Relaxed surfaces of NiTe2 (R-3m)

Miller indices refer to the conventional cell with roughly a = 3.8 Å, c = 17.3 Å. A slab's termination, or an adsorbate's site, needn't be the most stable one. Unless it was free, the lattice is the bulk crystal's, which may come from another functional.

A (0001) slab (3 Ni and 6 Te atoms), relaxed in r2SCAN+rVV10:
9
Lattice="3.7588 0 0 -1.8794 3.2552 0 0 0 28.5747" pbc="T T F"
Te 0 0 7.184
Ni 0 2.17 8.539
Te 1.879 1.085 9.887
Te 0 2.17 12.928
Ni 1.879 1.085 14.287
Te 0 0 15.646
Te 1.879 1.085 18.688
Ni 0 0 20.035
Te 0 2.17 21.39
